Relaxed structures from a DFT study of these cases:
- HfCl4 adsorbed on a full inhibitor layer of acetic acid (bound by AcOH + OH* → C2H3O2* + H2O; 5.6 per nm²) on Cu2O(100) with 5.6 bridging OH per nm² (a model of copper's native oxide)
- the reaction [C2H3O2]* + HfCl4 → Cl* + [C2H3O2]HfCl3* at a full inhibitor layer of acetic acid (bound by AcOH + OH* → C2H3O2* + H2O; 5.6 per nm²) on Cu2O(100) with 5.6 bridging OH per nm² (a model of copper's native oxide)
- the reaction HfCl4 → HfCl3* + Cl* at a full inhibitor layer of acetic acid (bound by AcOH + OH* → C2H3O2* + H2O; 5.6 per nm²) on Cu2O(100) with 5.6 bridging OH per nm² (a model of copper's native oxide)
- HfCl4 adsorbed on a full inhibitor layer of acetic acid (bound by AcOH + OH* → C2H3O2* + H2O; 5.6 per nm²), less one molecule per cell, on Cu2O(100) with 5.6 bridging OH per nm² (a model of copper's native oxide)
- the reaction O-H* + HfCl4 → O-HfCl3* + HCl at a full inhibitor layer of acetic acid (bound by AcOH + OH* → C2H3O2* + H2O; 5.6 per nm²), less one molecule per cell, on Cu2O(100) with 5.6 bridging OH per nm² (a model of copper's native oxide)
- the reaction [C2H3O2]* + HfCl4 → Cl* + [C2H3O2]HfCl3* at a full inhibitor layer of acetic acid (bound by AcOH + OH* → C2H3O2* + H2O; 5.6 per nm²), less one molecule per cell, on Cu2O(100) with 5.6 bridging OH per nm² (a model of copper's native oxide)

They can include metastable forms and reference structures, such as a clean host or a free molecule. Learned potentials proposed many of the starting structures, and made any amorphous part.

A slab (C16Cl4Cu64H32HfO48), relaxed in r2SCAN+rVV10 with the first 56 atoms held:
165
Lattice="11.9648 0 0 0 11.9648 0 0 0 27.5" pbc="T T F"
H 2.984 0.804 6.008
H 8.967 0.816 6.012
H 5.975 3.802 6.002
H 11.955 3.81 6.005
H 2.991 6.791 6.003
H 8.97 6.787 6
H 5.982 9.79 6.003
H 11.963 9.783 6.015
O 5.976 2.989 6.521
O 11.957 2.994 6.521
O 2.989 5.976 6.522
O 8.971 5.975 6.521
O 5.98 8.975 6.521
O 11.962 8.967 6.53
O 2.984 11.954 6.526
O 8.966 11.963 6.525
Cu 1.565 0.014 7.71
Cu 4.402 0.014 7.711
Cu 7.549 0.019 7.711
Cu 10.384 0.017 7.71
Cu 1.411 3.013 7.706
Cu 4.558 3.011 7.706
Cu 7.394 3.013 7.707
Cu 10.54 3.014 7.707
Cu 1.57 6.001 7.706
Cu 4.406 5.999 7.708
Cu 7.552 5.999 7.706
Cu 10.388 6.001 7.708
Cu 1.416 8.988 7.714
Cu 4.563 8.997 7.706
Cu 7.397 8.995 7.708
Cu 10.542 8.988 7.713
O 5.975 0.001 8.656
O 2.984 2.989 8.651
O 8.967 2.991 8.653
O 5.98 5.982 8.652
O 11.962 5.983 8.652
O 2.992 8.972 8.655
O 8.968 8.971 8.656
O 11.957 11.963 8.655
Cu 2.983 1.487 9.713
Cu 5.978 1.505 9.71
Cu 8.969 1.488 9.714
Cu 11.959 1.503 9.708
Cu 2.985 4.491 9.708
Cu 5.98 4.481 9.716
Cu 8.97 4.493 9.71
Cu 11.96 4.482 9.714
Cu 2.989 7.469 9.715
Cu 5.978 7.486 9.708
Cu 8.969 7.469 9.718
Cu 11.961 7.485 9.71
Cu 2.986 10.476 9.71
Cu 5.977 10.463 9.717
Cu 8.969 10.476 9.71
Cu 11.958 10.46 9.715
O 2.904 0 10.778
O 9.038 0.001 10.796
O 6.076 2.991 10.793
O 11.83 2.993 10.796
O 3.064 5.973 10.78
O 8.862 5.975 10.785
O 0.096 8.971 10.788
O 5.973 8.967 10.797
Cu 4.536 2.947 11.782
Cu 1.419 2.97 11.78
Cu 1.525 5.987 11.785
Cu 10.384 6.005 11.793
Cu 7.488 9.013 11.832
Cu 10.565 9.115 11.835
Cu 7.534 11.877 11.842
Cu 10.509 0.029 11.9
Cu 10.38 2.96 11.95
Cu 4.519 5.982 11.908
Cu 7.435 5.981 11.943
Cu 1.583 8.965 11.874
Cu 4.526 8.957 11.924
Cu 4.369 11.894 11.865
Cu 1.505 0.028 11.957
Cu 7.49 2.894 11.966
O 2.983 2.844 12.735
O 11.929 6.05 12.755
O 9.026 9.193 12.814
O 5.959 11.816 12.769
O 0.009 0.053 13.01
O 5.963 6.006 13.044
O 3.044 8.982 12.977
O 8.931 2.822 13.09
Cu 9.129 7.523 13.611
Cu 5.769 1.419 13.7
Cu 2.933 4.412 13.692
Cu 0.145 4.522 13.737
Cu 2.926 10.788 13.698
Cu 3.004 7.344 13.781
Cu 0.18 7.523 13.82
Cu 2.962 1.385 13.938
Cu 5.953 4.393 13.932
Cu 0.107 10.454 13.948
Cu 9.494 1.308 14.029
Cu 0.203 1.586 14.007
Cu 8.838 4.431 14.039
Cu 6.393 7.542 13.996
Cu 8.522 10.473 14.049
Cu 5.599 10.552 14.062
O 2.926 5.837 14.885
O 9.052 6.123 14.884
O 5.752 2.817 14.95
O 0.322 3.152 14.982
O 0.276 8.937 14.997
O 10.215 0.301 15.46
O 7.01 8.402 15.527
O 2.567 10.841 15.586
O 2.955 1.061 15.801
O 5.363 9.888 15.772
O 8.331 11.127 15.791
C 3.682 5.886 16.005
H 5.42 0.565 16.09
C 8.839 6.407 16.138
H 9.82 8.303 16.13
C 5.931 2.646 16.229
C 0.174 3.595 16.242
O 4.499 6.769 16.157
C 6.235 9.106 16.25
C 9.384 11.691 16.232
C 0.457 9.046 16.329
C 2.732 11.872 16.287
Cl 9.011 3.031 16.384
O 0.031 4.786 16.436
H 1.033 6.98 16.512
H 3.264 3.858 16.559
H 2.32 8.178 16.726
C 5.906 1.263 16.767
O 7.978 5.783 16.779
C 9.704 7.431 16.774
H 6.942 0.947 16.905
H 10.682 6.959 16.913
C 1.27 7.954 16.943
O 0.006 9.993 16.931
H 11.846 1.604 16.959
O 6.129 3.636 16.955
C 3.331 4.847 17.02
C 0.277 2.557 17.307
H 2.334 5.083 17.403
H 1.336 2.422 17.541
H 5.434 1.259 17.747
H 9.316 7.713 17.747
C 6.352 8.981 17.729
C 9.61 11.711 17.703
H 4.056 4.848 17.828
C 2.672 11.717 17.775
H 10.669 11.783 17.926
H 1.126 7.941 18.021
H 5.907 8.026 18.02
H 7.401 8.95 18.018
H 1.68 11.35 18.045
H 9.103 0.628 18.109
H 3.387 10.948 18.071
H 11.716 2.899 18.196
Hf 7.775 4.257 18.245
H 5.842 9.796 18.235
H 9.183 10.827 18.171
H 2.886 0.685 18.289
Cl 9.781 4.992 19.252
Cl 6.208 5.589 19.414
Cl 7.562 2.282 19.548

A slab (C16Cl4Cu64H32HfO48), relaxed in r2SCAN+rVV10 with the first 56 atoms held:
165
Lattice="11.9648 0 0 0 11.9648 0 0 0 27.5" pbc="T T F"
H 2.984 0.804 6.008
H 8.967 0.816 6.012
H 5.975 3.802 6.002
H 11.955 3.81 6.005
H 2.991 6.791 6.003
H 8.97 6.787 6
H 5.982 9.79 6.003
H 11.963 9.783 6.015
O 5.976 2.989 6.521
O 11.957 2.994 6.521
O 2.989 5.976 6.522
O 8.971 5.975 6.521
O 5.98 8.975 6.521
O 11.962 8.967 6.53
O 2.984 11.954 6.526
O 8.966 11.963 6.525
Cu 1.565 0.014 7.71
Cu 4.402 0.014 7.711
Cu 7.549 0.019 7.711
Cu 10.384 0.017 7.71
Cu 1.411 3.013 7.706
Cu 4.558 3.011 7.706
Cu 7.394 3.013 7.707
Cu 10.54 3.014 7.707
Cu 1.57 6.001 7.706
Cu 4.406 5.999 7.708
Cu 7.552 5.999 7.706
Cu 10.388 6.001 7.708
Cu 1.416 8.988 7.714
Cu 4.563 8.997 7.706
Cu 7.397 8.995 7.708
Cu 10.542 8.988 7.713
O 5.975 0.001 8.656
O 2.984 2.989 8.651
O 8.967 2.991 8.653
O 5.98 5.982 8.652
O 11.962 5.983 8.652
O 2.992 8.972 8.655
O 8.968 8.971 8.656
O 11.957 11.963 8.655
Cu 2.983 1.487 9.713
Cu 5.978 1.505 9.71
Cu 8.969 1.488 9.714
Cu 11.959 1.503 9.708
Cu 2.985 4.491 9.708
Cu 5.98 4.481 9.716
Cu 8.97 4.493 9.71
Cu 11.96 4.482 9.714
Cu 2.989 7.469 9.715
Cu 5.978 7.486 9.708
Cu 8.969 7.469 9.718
Cu 11.961 7.485 9.71
Cu 2.986 10.476 9.71
Cu 5.977 10.463 9.717
Cu 8.969 10.476 9.71
Cu 11.958 10.46 9.715
O 3.024 -0.001 10.812
O 0.129 2.991 10.785
O 5.949 2.989 10.788
O 2.963 5.974 10.769
O 9.004 5.977 10.778
O 0.083 8.969 10.792
O 5.947 8.972 10.784
O 8.757 11.963 10.798
Cu 7.51 8.913 11.748
Cu 7.481 3 11.81
Cu 10.557 3.029 11.795
Cu 7.493 5.964 11.818
Cu 4.454 8.964 11.847
Cu 10.534 8.972 11.841
Cu 1.468 11.95 11.805
Cu 10.299 11.951 11.791
Cu 1.591 2.923 11.927
Cu 4.52 2.928 11.947
Cu 4.433 5.942 11.852
Cu 1.505 5.99 11.866
Cu 10.487 6.002 11.86
Cu 1.544 8.998 11.928
Cu 7.345 11.932 12.028
Cu 4.388 0.02 12.068
O 9.023 3.062 12.798
O 5.967 5.905 12.831
O 8.991 8.94 12.829
O 11.856 11.899 12.755
O 0.019 6.045 12.912
O 3.062 2.829 13.048
O 3.046 9.056 13.009
O 5.866 0.044 13.15
Cu 11.921 1.587 13.625
Cu 8.957 4.666 13.74
Cu 8.909 7.329 13.747
Cu 6.08 7.53 13.678
Cu 11.851 10.307 13.722
Cu 9.275 1.521 13.813
Cu 6.284 1.757 13.797
Cu 6.131 4.37 13.809
Cu 11.919 4.408 13.775
Cu 2.875 4.526 13.773
Cu 2.952 7.388 13.788
Cu 0.074 7.656 13.837
Cu 2.757 10.732 13.815
Cu 8.432 10.366 13.87
Cu 2.627 1.284 14.109
O 5.997 9.123 14.6
Cu 4.897 11.913 14.8
O 11.833 2.939 14.968
O 2.824 5.962 15.015
O 8.853 5.998 15.113
O 0.142 9.05 15.124
O 1.677 11.755 15.081
O 6.237 3.095 15.162
O 9.777 0.499 15.307
O 7.886 11.288 15.41
O 11.043 6.028 15.633
O 1.921 2.563 15.801
O 4.903 6.377 15.767
C 0.77 2.965 15.942
O 8.363 3.002 15.896
C 3.798 5.893 15.943
C 5.941 9.199 15.859
C 9.868 5.975 15.979
O 10.047 9.151 16.031
C 8.818 11.945 15.964
C 7.182 3.238 16.097
C 11.239 8.922 16.14
H 7.255 7.563 16.2
C 1.608 11.431 16.32
O 5.137 10.047 16.363
H 11.688 0.459 16.517
C 6.83 8.403 16.745
Cl 4.508 0.871 16.78
O 2.434 10.632 16.827
H 3.288 4.117 16.988
C 0.507 0.034 17.14
H 0.131 4.583 17.13
H 7.637 9.067 17.068
C 0.255 3.503 17.239
C 3.386 5.187 17.195
H 6.388 4.787 17.286
H 0.25 7.433 17.268
C 8.793 0.133 17.448
H 11.231 3.087 17.438
C 6.638 3.728 17.403
C 9.451 5.833 17.407
C 11.894 8.466 17.411
H 2.411 5.553 17.514
H 5.719 3.198 17.646
H 9.183 4.785 17.559
H 8.572 6.437 17.625
H 6.287 8.062 17.625
H 0.831 9.04 17.617
H 7.78 0.368 17.775
H 0.949 0.795 17.79
H 9.492 0.897 17.775
H 0.106 11.234 17.805
H 9.049 11.136 17.901
H 0.947 3.286 18.048
H 4.118 5.354 17.98
H 10.27 6.093 18.073
Hf 4.119 10.649 18.123
H 7.369 3.606 18.197
H 11.195 8.525 18.242
Cl 3.572 8.403 18.657
Cl 6.142 10.779 19.347
Cl 2.843 11.879 19.71

A slab (C16Cl4Cu64H32HfO48), relaxed in r2SCAN+rVV10 with the first 56 atoms held:
165
Lattice="11.9648 0 0 0 11.9648 0 0 0 27.5" pbc="T T F"
H 2.984 0.804 6.008
H 8.967 0.816 6.012
H 5.975 3.802 6.002
H 11.955 3.81 6.005
H 2.991 6.791 6.003
H 8.97 6.787 6
H 5.982 9.79 6.003
H 11.963 9.783 6.015
O 5.976 2.989 6.521
O 11.957 2.994 6.521
O 2.989 5.976 6.522
O 8.971 5.975 6.521
O 5.98 8.975 6.521
O 11.962 8.967 6.53
O 2.984 11.954 6.526
O 8.966 11.963 6.525
Cu 1.565 0.014 7.71
Cu 4.402 0.014 7.711
Cu 7.549 0.019 7.711
Cu 10.384 0.017 7.71
Cu 1.411 3.013 7.706
Cu 4.558 3.011 7.706
Cu 7.394 3.013 7.707
Cu 10.54 3.014 7.707
Cu 1.57 6.001 7.706
Cu 4.406 5.999 7.708
Cu 7.552 5.999 7.706
Cu 10.388 6.001 7.708
Cu 1.416 8.988 7.714
Cu 4.563 8.997 7.706
Cu 7.397 8.995 7.708
Cu 10.542 8.988 7.713
O 5.975 0.001 8.656
O 2.984 2.989 8.651
O 8.967 2.991 8.653
O 5.98 5.982 8.652
O 11.962 5.983 8.652
O 2.992 8.972 8.655
O 8.968 8.971 8.656
O 11.957 11.963 8.655
Cu 2.983 1.487 9.713
Cu 5.978 1.505 9.71
Cu 8.969 1.488 9.714
Cu 11.959 1.503 9.708
Cu 2.985 4.491 9.708
Cu 5.98 4.481 9.716
Cu 8.97 4.493 9.71
Cu 11.96 4.482 9.714
Cu 2.989 7.469 9.715
Cu 5.978 7.486 9.708
Cu 8.969 7.469 9.718
Cu 11.961 7.485 9.71
Cu 2.986 10.476 9.71
Cu 5.977 10.463 9.717
Cu 8.969 10.476 9.71
Cu 11.958 10.46 9.715
O 9.066 0.001 10.795
O 6.076 2.993 10.792
O 11.811 2.995 10.794
O 3.069 5.974 10.78
O 8.863 5.974 10.788
O 0.045 8.971 10.786
O 6.028 8.963 10.789
O 2.909 11.963 10.79
Cu 4.532 2.924 11.773
Cu 1.394 2.958 11.781
Cu 1.523 6.03 11.765
Cu 10.385 6.046 11.793
Cu 1.547 9.022 11.838
Cu 4.444 11.901 11.773
Cu 7.568 11.893 11.848
Cu 10.526 0.045 11.913
Cu 4.528 5.998 11.895
Cu 7.436 5.988 11.948
Cu 4.575 9.009 11.894
Cu 7.517 9.018 11.854
Cu 10.54 9.122 11.863
Cu 1.504 0.016 11.968
Cu 7.485 2.905 11.97
Cu 10.369 2.969 11.957
O 2.97 2.851 12.72
O 11.938 6.129 12.743
O 5.982 11.819 12.756
O 3.05 9.097 12.885
O 9.026 9.203 12.876
O 0.018 0.079 13.036
O 5.959 6.021 13.044
O 8.921 2.84 13.101
Cu 5.77 1.424 13.677
Cu 2.894 4.442 13.65
Cu 0.079 4.585 13.712
Cu 2.991 7.462 13.72
Cu 9.1 7.522 13.651
Cu 0.135 7.586 13.841
Cu 5.938 4.403 13.925
Cu 9.461 1.311 14.036
Cu 0.145 1.639 14.005
Cu 6.348 7.6 13.956
Cu 0.042 10.486 13.99
Cu 2.793 10.537 14.032
Cu 2.857 1.662 14.131
Cu 8.803 4.439 14.058
Cu 8.516 10.493 14.098
Cu 5.6 10.565 14.051
O 2.899 5.921 14.781
O 5.711 2.821 14.929
O 8.985 6.124 14.923
O 0.185 3.221 14.973
O 0.184 8.975 15.052
O 10.196 0.336 15.488
O 6.923 8.402 15.539
O 5.308 9.924 15.761
O 2.468 11.011 15.786
O 8.326 11.146 15.838
O 2.802 1.25 15.93
C 3.581 5.995 15.947
H 5.242 0.58 16.054
C 5.843 2.631 16.211
C 0.043 3.687 16.222
C 8.727 6.406 16.169
O 4.332 6.924 16.153
H 9.726 8.295 16.156
C 6.148 9.115 16.252
C 9.374 11.727 16.27
C 2.59 0.11 16.444
Cl 8.898 3.004 16.408
O 11.857 4.882 16.395
C 0.336 9.07 16.392
H 3.174 3.949 16.465
H 0.902 7.002 16.552
H 6.841 0.867 16.736
C 5.81 1.234 16.714
O 7.867 5.759 16.788
C 9.539 7.458 16.829
H 2.191 8.189 16.81
C 3.234 4.932 16.937
H 11.835 1.689 16.965
O 6.007 3.609 16.96
C 1.136 7.968 17.003
O 11.841 10.01 16.996
H 10.494 6.986 17.087
C 0.158 2.679 17.314
H 2.234 5.162 17.319
H 1.205 2.65 17.625
H 5.426 1.206 17.731
H 9.059 7.794 17.743
C 6.263 9.015 17.735
C 9.594 11.756 17.742
H 3.951 4.93 17.753
C 2.478 0.001 17.933
H 10.598 0.119 17.983
H 6.391 7.977 18.035
H 7.144 9.585 18.041
H 0.973 7.937 18.078
H 8.873 0.49 18.179
H 11.512 2.993 18.158
H 5.386 9.442 18.215
H 9.416 10.77 18.167
H 1.479 11.598 18.178
Hf 7.649 4.23 18.252
H 3.186 11.212 18.283
H 2.667 0.951 18.424
Cl 9.65 4.959 19.277
Cl 6.083 5.579 19.404
Cl 7.408 2.253 19.553

A slab (C16Cu64H32O48), relaxed in r2SCAN+rVV10 with the first 56 atoms held:
160
Lattice="11.9648 0 0 0 11.9648 0 0 0 25" pbc="T T F"
H 2.984 0.804 6.008
H 8.967 0.816 6.012
H 5.975 3.802 6.002
H 11.955 3.81 6.005
H 2.991 6.791 6.003
H 8.97 6.787 6
H 5.982 9.79 6.003
H 11.963 9.783 6.015
O 5.976 2.989 6.521
O 11.957 2.994 6.521
O 2.989 5.976 6.522
O 8.971 5.975 6.521
O 5.98 8.975 6.521
O 11.962 8.967 6.53
O 2.984 11.954 6.526
O 8.966 11.963 6.525
Cu 1.565 0.014 7.71
Cu 4.402 0.014 7.711
Cu 7.549 0.019 7.712
Cu 10.384 0.017 7.71
Cu 1.411 3.013 7.706
Cu 4.558 3.011 7.706
Cu 7.394 3.013 7.707
Cu 10.54 3.014 7.707
Cu 1.57 6.001 7.707
Cu 4.406 5.999 7.708
Cu 7.552 5.999 7.706
Cu 10.388 6.001 7.708
Cu 1.416 8.988 7.714
Cu 4.563 8.997 7.707
Cu 7.397 8.995 7.708
Cu 10.542 8.988 7.713
O 5.975 0.001 8.656
O 2.984 2.989 8.651
O 8.967 2.991 8.653
O 5.98 5.982 8.652
O 11.962 5.983 8.652
O 2.992 8.972 8.655
O 8.968 8.971 8.656
O 11.957 11.963 8.655
Cu 2.983 1.487 9.713
Cu 5.978 1.505 9.71
Cu 8.969 1.488 9.714
Cu 11.959 1.503 9.708
Cu 2.985 4.491 9.708
Cu 5.98 4.481 9.716
Cu 8.97 4.493 9.71
Cu 11.96 4.482 9.714
Cu 2.989 7.469 9.715
Cu 5.978 7.486 9.708
Cu 8.969 7.469 9.718
Cu 11.961 7.485 9.71
Cu 2.986 10.476 9.71
Cu 5.977 10.463 9.717
Cu 8.969 10.476 9.71
Cu 11.958 10.46 9.715
O 3.009 0 10.792
O 0.048 2.995 10.792
O 5.952 2.993 10.79
O 2.961 5.969 10.778
O 9.009 5.968 10.783
O 5.95 8.975 10.804
O 11.92 8.974 10.802
O 8.962 11.961 10.787
Cu 7.462 2.859 11.823
Cu 10.504 2.889 11.832
Cu 7.499 6.039 11.819
Cu 4.461 6.056 11.823
Cu 7.464 8.924 11.841
Cu 1.522 0.017 11.868
Cu 10.432 0.006 11.893
Cu 1.513 2.908 11.896
Cu 4.476 2.908 11.878
Cu 1.501 6.015 11.878
Cu 10.491 5.968 11.866
Cu 1.46 8.968 11.856
Cu 4.446 8.979 11.869
Cu 10.406 8.954 11.857
Cu 4.455 11.888 11.93
Cu 7.497 11.859 11.895
O 8.981 2.632 12.824
O 5.98 6.188 12.828
O 0.01 0.095 12.904
O 0.016 6.067 12.94
O 8.922 8.914 12.93
O 2.946 9.016 12.911
O 5.991 11.834 12.947
O 3.001 2.732 12.959
Cu 2.929 10.825 13.64
Cu 9.057 10.765 13.582
Cu 8.991 4.278 13.655
Cu 5.939 4.555 13.668
Cu 3.007 4.344 13.836
Cu 3.039 7.432 13.811
Cu 6.01 1.466 13.856
Cu 11.87 4.495 13.855
Cu 8.9 7.347 13.859
Cu 11.729 7.586 13.926
Cu 11.609 10.58 13.918
Cu 11.885 1.558 13.986
Cu 8.98 1.311 14.136
Cu 5.89 7.513 14.11
Cu 3.066 1.373 14.226
Cu 5.418 10.796 14.343
O 5.978 3.058 14.793
O 8.901 5.755 14.811
O 3.002 5.883 14.867
O 11.808 3.063 15.034
O 11.435 9.071 14.987
O 8.145 10.588 15.308
O 1.989 10.796 15.351
O 5.882 8.121 15.834
O 8.846 0.667 15.875
O 2.982 0.732 15.978
O 4.965 10.165 16.005
C 5.864 3.381 16.093
C 8.67 5.341 16.066
C 2.859 6.091 16.18
C 8.382 11.483 16.16
C 2.388 11.598 16.236
C 11.676 3.358 16.338
O 8.662 4.151 16.31
C 11.321 9.237 16.312
O 5.67 4.536 16.407
H 2.797 3.948 16.498
C 5.368 9.065 16.489
H 11.235 7.101 16.639
O 2.808 7.229 16.606
H 5.397 1.393 16.736
O 11.626 4.516 16.694
H 8.636 7.404 16.71
O 11.049 10.326 16.774
H 10.801 1.517 16.951
H 7.068 1.932 17.01
C 6.019 2.239 17.041
H 0.59 1.596 17.109
C 2.759 4.883 17.058
C 8.394 6.407 17.076
C 11.598 8.01 17.121
C 11.632 2.166 17.236
H 0.72 7.909 17.203
H 7.323 6.365 17.288
H 1.819 4.943 17.607
C 8.05 11.204 17.596
C 2.143 11.243 17.67
H 6.972 11.332 17.722
H 3.588 4.907 17.764
H 2.509 10.23 17.84
H 8.3 10.171 17.833
H 1.064 11.225 17.843
H 5.762 2.556 18.049
H 8.942 6.179 17.988
C 5.211 8.859 17.966
H 11.172 8.115 18.116
H 4.352 8.2 18.111
H 11.53 2.483 18.271
H 2.626 11.946 18.343
H 8.574 11.885 18.261
H 6.092 8.358 18.365
H 5.039 9.802 18.48

A slab (C16Cl4Cu64H32HfO48), relaxed in r2SCAN+rVV10 with the first 56 atoms held:
165
Lattice="11.9648 0 0 0 11.9648 0 0 0 27.5" pbc="T T F"
H 2.984 0.804 6.008
H 8.967 0.816 6.012
H 5.975 3.802 6.002
H 11.955 3.81 6.005
H 2.991 6.791 6.003
H 8.97 6.787 6
H 5.982 9.79 6.003
H 11.963 9.783 6.015
O 5.976 2.989 6.521
O 11.957 2.994 6.521
O 2.989 5.976 6.522
O 8.971 5.975 6.521
O 5.98 8.975 6.521
O 11.962 8.967 6.53
O 2.984 11.954 6.526
O 8.966 11.963 6.525
Cu 1.565 0.014 7.71
Cu 4.402 0.014 7.711
Cu 7.549 0.019 7.711
Cu 10.384 0.017 7.71
Cu 1.411 3.013 7.706
Cu 4.558 3.011 7.706
Cu 7.394 3.013 7.707
Cu 10.54 3.014 7.707
Cu 1.57 6.001 7.706
Cu 4.406 5.999 7.708
Cu 7.552 5.999 7.706
Cu 10.388 6.001 7.708
Cu 1.416 8.988 7.714
Cu 4.563 8.997 7.706
Cu 7.397 8.995 7.708
Cu 10.542 8.988 7.713
O 5.975 0.001 8.656
O 2.984 2.989 8.651
O 8.967 2.991 8.653
O 5.98 5.982 8.652
O 11.962 5.983 8.652
O 2.992 8.972 8.655
O 8.968 8.971 8.656
O 11.957 11.963 8.655
Cu 2.983 1.487 9.713
Cu 5.978 1.505 9.71
Cu 8.969 1.488 9.714
Cu 11.959 1.503 9.708
Cu 2.985 4.491 9.708
Cu 5.98 4.481 9.716
Cu 8.97 4.493 9.71
Cu 11.96 4.482 9.714
Cu 2.989 7.469 9.715
Cu 5.978 7.486 9.708
Cu 8.969 7.469 9.718
Cu 11.961 7.485 9.71
Cu 2.986 10.476 9.71
Cu 5.977 10.463 9.717
Cu 8.969 10.476 9.71
Cu 11.958 10.46 9.715
O 3.053 0.002 10.783
O 8.822 0.002 10.764
O 0.047 2.992 10.768
O 6.016 2.986 10.783
O 2.942 5.97 10.805
O 9.015 5.965 10.773
O 6.082 8.975 10.791
O 11.867 8.976 10.819
Cu 4.509 8.991 11.737
Cu 10.12 9.006 11.713
Cu 7.533 2.881 11.817
Cu 10.48 2.897 11.762
Cu 1.57 3.07 11.795
Cu 4.514 6.11 11.774
Cu 10.488 6.305 11.84
Cu 1.463 9.001 11.828
Cu 10.322 11.749 11.821
Cu 4.55 3.018 11.891
Cu 1.426 6.225 11.859
Cu 7.521 6.168 11.855
Cu 7.678 8.833 11.86
Cu 1.554 11.79 11.855
Cu 7.405 11.78 11.942
Cu 4.473 11.809 11.958
O 11.91 11.703 12.74
O 9.034 2.782 12.848
O 3.028 9.061 12.806
O 3.022 3.047 12.892
O 5.99 6.156 12.861
O 11.924 6.482 12.956
O 5.947 11.695 13.044
Cu 8.964 7.563 13.446
Cu 0.103 1.393 13.524
Cu 11.803 4.722 13.533
Cu 8.822 10.296 13.452
Cu 8.897 0.923 13.568
Cu 2.903 1.328 13.612
Cu 6.308 4.445 13.573
Cu 9.125 4.466 13.575
Cu 3.035 7.32 13.599
Cu 6.265 1.415 13.845
Cu 11.252 10.269 13.783
Cu 3.08 10.631 13.91
Cu 6.56 7.579 14.044
Cu 6.448 10.2 14.075
Cu 0.663 7.924 14.157
Cu 3.93 3.828 14.35
O 0.083 3.041 14.396
O 2.773 5.652 14.597
O 9.158 5.941 14.714
O 6.75 3.026 14.841
O 4.686 7.696 14.945
Cl 10.426 8.601 14.93
O 2.977 0.191 15.147
O 7.307 8.942 15.199
O 1.449 9.562 15.164
O 9.524 1.173 15.371
O 4.679 9.887 15.368
O 5.109 0.789 15.565
O 7.091 5.865 15.575
O 11.871 11.104 15.598
C 0.006 3.203 15.724
C 8.308 5.78 15.728
C 2.091 5.883 15.678
C 4.45 8.688 15.708
O 1.25 6.792 15.76
C 3.971 0.535 15.949
C 6.09 3.229 15.956
O 4.939 3.703 15.966
C 0.822 10.341 15.977
O 8.748 11.172 16.009
H 1.6 1.933 16.22
O 11.54 4.242 16.177
C 9.296 0.332 16.273
H 0.053 1.148 16.327
C 0.567 2.087 16.533
H 2.497 3.994 16.618
C 2.396 5.045 16.882
H 2.771 8.285 16.91
H 9.611 4.664 16.972
C 8.957 5.532 17.046
C 3.848 8.386 17.045
Hf 7.83 9.503 16.999
H 7.847 3.027 17.132
C 6.777 2.853 17.218
H 3.369 5.354 17.267
H 9.621 6.371 17.273
C 3.626 0.65 17.402
H 6.622 1.779 17.368
H 4.247 7.446 17.413
C 1.16 10.283 17.433
H 2.559 0.628 17.584
H 0.528 2.333 17.592
H 1.624 5.179 17.633
H 2.232 10.324 17.587
C 9.668 0.663 17.681
H 4.066 1.567 17.796
H 10.039 1.681 17.753
H 8.214 5.431 17.828
H 4.063 9.177 17.76
H 0.805 9.321 17.813
H 4.104 11.783 17.923
H 0.66 11.078 17.98
H 10.426 11.915 18.011
H 6.357 3.398 18.06
Cl 6.795 7.743 18.217
Cl 9.881 9.136 18.165
Cl 6.547 11.124 18.169
H 8.803 0.522 18.33
